Relaxed crystal structures

LiHgO (C2/m), relaxed in rev-vdW-DF2:
{"group": "C2/m", "cell": {"a": 11.189, "b": 3.524, "c": 5.678, "beta": 101.92}, "sites": [["Li", "4i", 0.1784, 0, 0.4583], ["Hg", "4i", 0.4455, 0, 0.1804], ["O", "4i", 0.3508, 0, 0.4553]]}

LiCuO (I4/mmm), relaxed in rev-vdW-DF2:
{"group": "I4/mmm", "cell": {"a": 8.457, "c": 3.843}, "sites": [["Li", "8j", 0.1489, 0.5, 0], ["Cu", "8h", 0.159, 0.159, 0], ["O", "8i", 0.3098, 0, 0]]}

CsCuO (Cmcm), relaxed in rev-vdW-DF2:
{"group": "Cmcm", "cell": {"a": 5.967, "b": 10.403, "c": 5.017}, "sites": [["Cs", "4c", 0, 0.3151, 0.25], ["Cu", "4a", 0, 0, 0], ["O", "4c", 0, 0.8716, 0.25]]}

LiZnO (R-3m), relaxed in rev-vdW-DF2:
{"group": "R-3m", "cell": {"a": 3.345, "c": 24.827}, "sites": [["Li", "6c", 0, 0, 0.1978], ["Zn", "6c", 0, 0, 0.0465], ["O", "6c", 0, 0, 0.1181]]}

KCuO (Cmcm), relaxed in rev-vdW-DF2:
{"group": "Cmcm", "cell": {"a": 5.206, "b": 9.996, "c": 4.939}, "sites": [["K", "4c", 0, 0.3007, 0.25], ["Cu", "4a", 0, 0, 0], ["O", "4c", 0, 0.8642, 0.25]]}

RbCuO (Cmcm), relaxed in rev-vdW-DF2:
{"group": "Cmcm", "cell": {"a": 5.565, "b": 10.22, "c": 4.978}, "sites": [["Rb", "4c", 0, 0.3069, 0.25], ["Cu", "4a", 0, 0, 0], ["O", "4c", 0, 0.8682, 0.25]]}

RbCuO (I4/mmm), relaxed in rev-vdW-DF2:
{"group": "I4/mmm", "cell": {"a": 9.49, "c": 5.817}, "sites": [["Rb", "8j", 0.1959, 0.5, 0], ["Cu", "8h", 0.137, 0.137, 0], ["O", "8i", 0.2735, 0, 0]]}

NaCuO (Cmcm), relaxed in rev-vdW-DF2:
{"group": "Cmcm", "cell": {"a": 4.352, "b": 9.534, "c": 4.879}, "sites": [["Na", "4c", 0, 0.2836, 0.25], ["Cu", "4a", 0, 0, 0], ["O", "4c", 0, 0.8556, 0.25]]}

NaSiO (P-3m1), relaxed in rev-vdW-DF2:
{"group": "P-3m1", "cell": {"a": 3.921, "c": 7.041}, "sites": [["Na", "2d", "1/3", "2/3", 0.6333], ["Si", "2d", "1/3", "2/3", 0.0638], ["O", "2d", "1/3", "2/3", 0.3009]]}

ThOTe (P4/nmm), relaxed in rev-vdW-DF2:
{"group": "P4/nmm", "origin": 2, "cell": {"a": 4.134, "c": 7.584}, "sites": [["Th", "2c", 0.25, 0.25, 0.1688], ["Te", "2c", 0.25, 0.25, 0.6346], ["O", "2a", 0.75, 0.25, 0]]}
